Relaxed point defects in GeSiS4 (I-4)

Each is one defect in a periodic cell, named by the atoms that it adds and removes. Nearby atoms may have rearranged, and its site needn't be the most stable one. Unless it was free, the lattice is the bulk crystal's, which may come from another functional.

Ni in place of one Si atom (Ge8NiS32Si7, charge +1, atomic moments summing to 2.3 μB), relaxed in r2SCAN:
48
Lattice="-11.2317 0 0 0 -11.2317 0 -5.6159 -5.6159 8.8534" pbc="T T T"
Ge -5.629 -5.592 0
Ge -0.013 -0.056 0.001
S -4.352 -9.752 1.121
S -6.89 -7.081 1.11
S -6.86 -1.453 1.145
S -1.283 -1.498 1.139
S -1.276 -6.989 1.229
S -9.979 -4.163 1.171
S -4.365 -4.162 1.154
S -10 -9.898 1.285
Ni -11.242 -8.425 2.194
Si -5.621 -8.412 2.188
Si -11.24 -2.811 2.239
Si -5.609 -2.798 2.223
S -12.696 -9.676 3.137
S -9.808 -7.17 3.17
S -9.895 -12.769 3.296
S -4.25 -12.785 3.294
S -6.953 -9.675 3.273
S -4.278 -7.14 3.261
S -12.561 -4.074 3.331
S -6.96 -4.043 3.3
Ge -8.421 -14.021 4.434
Ge -8.392 -8.41 4.42
Ge -2.848 -8.41 4.41
Ge -2.821 -2.821 4.447
S -9.695 -9.855 5.535
S -4.072 -9.899 5.543
S -12.8 -12.596 5.6
S -7.173 -12.568 5.582
S -12.774 -7.008 5.555
S -7.151 -6.943 5.561
S -9.674 -4.277 5.558
S -4.069 -4.301 5.571
Si -8.433 -11.197 6.623
Si -14.03 -5.643 6.631
Si -8.407 -5.601 6.647
Si -14.052 -11.233 6.657
S -12.693 -15.61 7.706
S -7.039 -15.587 7.725
S -15.415 -12.48 7.738
S -9.753 -12.454 7.729
S -12.694 -9.959 7.697
S -7.075 -9.932 7.686
S -15.362 -6.903 7.732
S -9.748 -6.865 7.718
Ge -5.633 -11.184 8.849
Ge -11.221 -5.619 8.852

Fe in place of one Ge atom (FeGe7S32Si8, charge -2, atomic moments summing to 3.6 μB), loosely relaxed in r2SCAN:
48
Lattice="-11.2317 0 0 0 -11.2317 0 -5.6159 -5.6159 8.8534" pbc="T T T"
Ge -5.622 -5.614 0.005
S -6.872 -7.091 1.132
S -1.238 -7.068 1.145
S -4.369 -4.161 1.149
S -1.291 -1.489 1.147
S -4.364 -9.785 1.18
S -9.952 -9.749 1.174
S -10.014 -4.173 1.15
S -6.864 -1.461 1.151
Si -11.155 -8.433 2.178
Si -5.617 -8.426 2.233
Si -11.32 -2.789 2.171
Si -5.617 -2.803 2.232
S -9.878 -12.802 3.218
S -12.581 -9.647 3.248
S -4.248 -12.804 3.292
S -6.981 -9.653 3.301
S -4.275 -7.164 3.296
S -6.952 -4.061 3.305
S -9.926 -7.123 3.358
S -12.531 -4.096 3.369
Ge -13.994 -8.402 4.417
Ge -8.449 -8.379 4.433
Ge -14.024 -2.849 4.437
Ge -8.485 -2.824 4.405
S -9.689 -9.899 5.547
S -12.734 -6.916 5.472
S -9.723 -4.32 5.48
S -12.786 -12.569 5.558
S -7.213 -12.607 5.558
S -4.04 -9.863 5.558
S -7.201 -6.98 5.612
S -4.03 -4.27 5.609
Si -14.044 -11.227 6.625
Si -8.431 -11.231 6.623
Si -14.034 -5.691 6.669
Si -8.404 -5.529 6.665
S -12.659 -15.609 7.692
S -7.077 -15.558 7.656
S -15.393 -12.48 7.69
S -9.766 -12.48 7.73
S -12.695 -9.977 7.717
S -7.072 -9.979 7.677
S -15.33 -6.897 7.691
S -9.765 -6.838 7.711
Ge -5.625 -11.231 8.85
Fe -5.609 -5.617 8.842
Ge -11.225 -16.843 8.85

Fe in place of one Ge atom (FeGe7S32Si8, atomic moments summing to 3.6 μB), loosely relaxed in r2SCAN:
48
Lattice="-11.2317 0 0 0 -11.2317 0 -5.6159 -5.6159 8.8534" pbc="T T T"
Ge -5.612 -11.224 0.031
Ge -5.622 -5.612 -0.001
S -10.01 -9.697 0.999
S -1.225 -1.531 1.003
S -6.872 -7.078 1.139
S -1.28 -7.055 1.12
S -9.978 -4.198 1.133
S -4.369 -4.164 1.147
S -4.361 -9.78 1.187
S -6.869 -1.455 1.165
Si -11.245 -8.413 2.164
Si -5.618 -8.41 2.23
Si -11.244 -2.832 2.17
Si -5.614 -2.81 2.226
S -9.892 -12.794 3.238
S -4.244 -12.793 3.283
S -12.574 -9.676 3.257
S -6.977 -9.656 3.303
S -9.91 -7.163 3.271
S -4.257 -7.152 3.287
S -12.577 -4.078 3.282
S -6.958 -4.063 3.302
Ge -14.021 -8.412 4.412
Ge -8.444 -8.401 4.432
Ge -14.032 -2.828 4.427
Ge -8.452 -2.814 4.412
S -9.694 -9.889 5.549
S -12.782 -12.591 5.562
S -7.198 -12.599 5.562
S -4.045 -9.871 5.552
S -12.77 -6.963 5.574
S -7.19 -6.956 5.592
S -9.691 -4.279 5.563
S -4.047 -4.285 5.592
Si -14.034 -11.232 6.626
Si -8.438 -11.229 6.627
Si -14.005 -5.608 6.678
Si -8.436 -5.599 6.679
S -12.639 -15.57 7.709
S -15.394 -12.485 7.683
S -9.771 -12.481 7.719
S -12.689 -9.976 7.704
S -7.069 -9.974 7.674
S -9.784 -6.866 7.736
S -7.111 -15.612 7.815
S -15.273 -6.83 7.875
Ge -5.626 -11.235 8.822
Fe -16.838 -5.623 8.845

Fe in place of one Ge atom (FeGe7S32Si8, charge +2, atomic moments summing to 1.8 μB), loosely relaxed in r2SCAN:
48
Lattice="-11.2317 0 0 0 -11.2317 0 -5.6159 -5.6159 8.8534" pbc="T T T"
Ge -5.623 -11.233 0.017
Fe -11.223 -0.005 -0.001
S -10.105 -9.851 1.074
S -4.348 -9.784 1.129
S -6.876 -7.083 1.138
S -1.275 -7.116 1.085
S -4.378 -4.165 1.146
S -9.951 -4.129 1.093
S -6.903 -1.466 1.109
S -1.135 -1.383 1.074
Si -5.609 -8.42 2.197
Si -11.157 -2.823 2.242
Si -5.634 -2.803 2.191
Si -11.302 -8.399 2.261
S -4.275 -12.747 3.234
S -9.845 -7.194 3.209
S -12.632 -4.025 3.178
S -9.869 -12.767 3.325
S -6.945 -9.697 3.272
S -4.245 -7.165 3.264
S -6.973 -4.054 3.292
S -12.569 -9.684 3.351
Ge -2.828 -13.992 4.38
Ge -8.408 -8.46 4.411
Ge -2.855 -8.439 4.445
Ge -8.388 -14.016 4.455
S -7.158 -6.964 5.524
S -4.071 -4.263 5.494
S -12.789 -12.608 5.569
S -7.143 -12.585 5.618
S -9.677 -9.883 5.565
S -4.094 -9.906 5.581
S -12.821 -7.014 5.655
S -9.646 -4.226 5.654
Si -14.04 -11.246 6.644
Si -8.441 -5.679 6.61
Si -14.016 -5.532 6.585
Si -8.423 -11.22 6.663
S -15.387 -12.507 7.728
S -9.767 -12.48 7.721
S -12.687 -9.983 7.691
S -7.066 -9.952 7.726
S -6.987 -15.709 7.79
S -12.717 -15.563 7.75
S -9.73 -6.89 7.772
S -15.453 -6.735 7.765
Ge -11.242 -11.233 8.85
Ge -5.612 -11.228 8.831

Fe in place of one Ge atom (FeGe7S32Si8, charge -4, atomic moments summing to 3.5 μB), relaxed in r2SCAN:
48
Lattice="-11.2317 0 0 0 -11.2317 0 -5.6159 -5.6159 8.8534" pbc="T T T"
S -10.194 -9.825 0.923
S -6.932 -7.15 1.144
S -10.062 -4.185 1.097
S -4.254 -4.145 1.134
S -6.795 -1.505 1.098
S -1.271 -1.479 1.071
S -4.422 -9.807 1.211
S -1.327 -7.007 1.202
Si -11.237 -8.475 2.111
Si -11.317 -2.766 2.111
Si -5.503 -2.84 2.155
Si -5.79 -8.527 2.254
S -9.836 -12.834 3.145
S -12.681 -9.676 3.196
S -6.911 -4.089 3.162
S -4.272 -12.794 3.342
S -7.087 -9.764 3.297
S -9.941 -7.327 3.264
S -4.398 -7.236 3.289
S -12.508 -4.038 3.378
Ge -8.409 -2.869 4.304
Ge -2.845 -8.423 4.387
Ge -14.013 -14.04 4.451
Ge -8.397 -8.372 4.726
S -7.143 -12.666 5.432
S -12.767 -6.943 5.428
S -9.57 -4.441 5.359
S -9.773 -10.177 5.486
S -4.147 -9.895 5.473
S -12.842 -12.515 5.604
S -4.009 -4.285 5.599
S -6.598 -6.446 6.385
Si -8.489 -11.426 6.559
Si -14.131 -11.152 6.65
Si -13.978 -5.675 6.666
Si -8.288 -5.334 6.845
S -12.57 -15.583 7.61
S -7.145 -10.08 7.583
S -9.606 -12.763 7.719
S -15.461 -12.48 7.672
S -12.89 -9.901 7.734
S -9.701 -6.77 7.663
S -15.146 -6.857 7.854
S -7.4 -15.229 8.138
Fe -5.812 -5.585 8.391
Ge -11.204 -11.314 8.743
Ge -5.709 -11.252 8.831
Ge -11.196 -5.618 8.827

Fe in place of one Ge atom (FeGe7S32Si8, charge -3, atomic moments summing to 2.9 μB), loosely relaxed in r2SCAN:
48
Lattice="-11.2317 0 0 0 -11.2317 0 -5.6159 -5.6159 8.8534" pbc="T T T"
Ge -11.239 -5.618 0.017
Fe -11.226 -0.003 0.001
S -4.401 -9.778 1.181
S -9.96 -9.749 1.19
S -6.963 -7.147 1.179
S -1.232 -7.065 1.181
S -10.02 -4.183 1.196
S -4.292 -4.083 1.152
S -6.839 -1.452 1.157
S -1.286 -1.494 1.162
Si -11.163 -8.442 2.208
Si -5.702 -8.434 2.223
Si -11.314 -2.784 2.202
Si -5.542 -2.793 2.206
S -9.858 -12.807 3.23
S -4.31 -7.173 3.249
S -6.922 -4.055 3.241
S -12.602 -9.65 3.258
S -4.264 -12.757 3.352
S -6.971 -9.704 3.372
S -9.936 -7.161 3.413
S -12.533 -4.061 3.419
Ge -2.822 -8.403 4.393
Ge -8.414 -2.822 4.382
Ge -14.028 -14.026 4.468
Ge -8.453 -8.433 4.47
S -7.108 -12.576 5.438
S -12.779 -6.914 5.438
S -9.678 -4.312 5.449
S -4.119 -9.884 5.463
S -12.809 -12.521 5.609
S -9.662 -9.953 5.605
S -7.196 -6.997 5.615
S -4.04 -4.246 5.612
Si -8.371 -11.33 6.62
Si -14.085 -11.136 6.634
Si -8.391 -5.532 6.649
Si -14.052 -5.684 6.652
S -12.662 -15.615 7.663
S -7.075 -15.565 7.663
S -9.594 -12.624 7.684
S -15.401 -12.451 7.69
S -7.051 -10.012 7.669
S -12.846 -9.846 7.698
S -15.336 -6.89 7.693
S -9.772 -6.825 7.683
Ge -11.235 -11.241 8.788
Ge -11.23 -5.608 8.84

Fe in place of one Ge atom (FeGe7S32Si8, charge -1, atomic moments summing to 4.4 μB), relaxed in r2SCAN:
48
Lattice="-11.2317 0 0 0 -11.2317 0 -5.6159 -5.6159 8.8534" pbc="T T T"
Ge -5.611 -11.226 0.004
S -6.874 -7.083 1.129
S -1.245 -7.078 1.132
S -10.003 -4.17 1.141
S -4.368 -4.162 1.141
S -6.867 -1.461 1.145
S -1.269 -1.49 1.137
S -4.363 -9.78 1.17
S -9.973 -9.749 1.153
Si -11.19 -8.424 2.196
Si -5.617 -8.417 2.223
Si -11.283 -2.806 2.192
Si -5.616 -2.806 2.22
S -9.878 -12.797 3.24
S -4.249 -12.798 3.281
S -12.581 -9.657 3.264
S -6.979 -9.653 3.293
S -4.268 -7.159 3.285
S -9.919 -7.134 3.335
S -12.549 -4.091 3.341
S -6.955 -4.061 3.298
Ge -14.014 -8.406 4.419
Ge -8.443 -8.392 4.43
Ge -14.033 -2.836 4.427
Ge -8.46 -2.819 4.412
S -12.753 -6.932 5.509
S -9.704 -4.303 5.513
S -12.791 -12.578 5.559
S -7.198 -12.603 5.564
S -9.686 -9.894 5.55
S -4.05 -9.867 5.558
S -7.189 -6.977 5.6
S -4.043 -4.271 5.594
Si -14.043 -11.227 6.627
Si -8.431 -11.231 6.627
Si -14.03 -5.655 6.657
Si -8.411 -5.564 6.657
S -12.668 -15.599 7.701
S -7.073 -15.581 7.688
S -15.39 -12.483 7.695
S -9.769 -12.483 7.72
S -12.692 -9.973 7.706
S -7.072 -9.977 7.685
S -15.331 -6.875 7.724
S -9.758 -6.847 7.725
Ge -11.239 -11.228 8.849
Ge -5.623 -11.233 8.843
Fe -16.842 -5.622 8.852

Fe in place of one Ge atom (FeGe7S32Si8, charge +1, atomic moments summing to 2.8 μB), loosely relaxed in r2SCAN:
48
Lattice="-11.2317 0 0 0 -11.2317 0 -5.6159 -5.6159 8.8534" pbc="T T T"
Ge -5.618 -11.224 0.024
S -10.138 -9.801 1.031
S -1.095 -1.455 1.043
S -6.876 -7.076 1.135
S -1.297 -7.058 1.117
S -9.945 -4.202 1.133
S -4.371 -4.167 1.142
S -6.873 -1.464 1.14
S -4.363 -9.773 1.16
Si -11.304 -8.396 2.212
Si -5.618 -8.407 2.217
Si -11.164 -2.851 2.22
Si -5.616 -2.813 2.213
S -9.87 -7.188 3.214
S -12.599 -4.055 3.229
S -9.865 -12.779 3.285
S -4.243 -12.78 3.256
S -12.58 -9.682 3.31
S -6.969 -9.668 3.287
S -4.26 -7.155 3.288
S -6.953 -4.059 3.312
Ge -8.408 -14.025 4.44
Ge -8.431 -8.425 4.427
Ge -2.828 -8.426 4.436
Ge -2.811 -2.804 4.416
S -4.069 -4.284 5.548
S -12.783 -12.604 5.57
S -7.161 -12.579 5.59
S -9.688 -9.879 5.563
S -4.075 -9.897 5.565
S -12.796 -6.987 5.61
S -7.174 -6.949 5.56
S -9.679 -4.248 5.592
Si -14.041 -11.245 6.635
Si -8.427 -11.215 6.646
Si -14.03 -5.592 6.64
Si -8.43 -5.612 6.641
S -12.706 -15.579 7.744
S -15.398 -12.502 7.703
S -9.766 -12.476 7.714
S -12.69 -9.982 7.692
S -7.06 -9.954 7.7
S -7.069 -15.584 7.782
S -9.734 -6.857 7.766
S -15.342 -6.844 7.839
Fe -5.627 -5.624 8.749
Ge -11.24 -11.23 8.846
Ge -5.622 -11.234 8.828
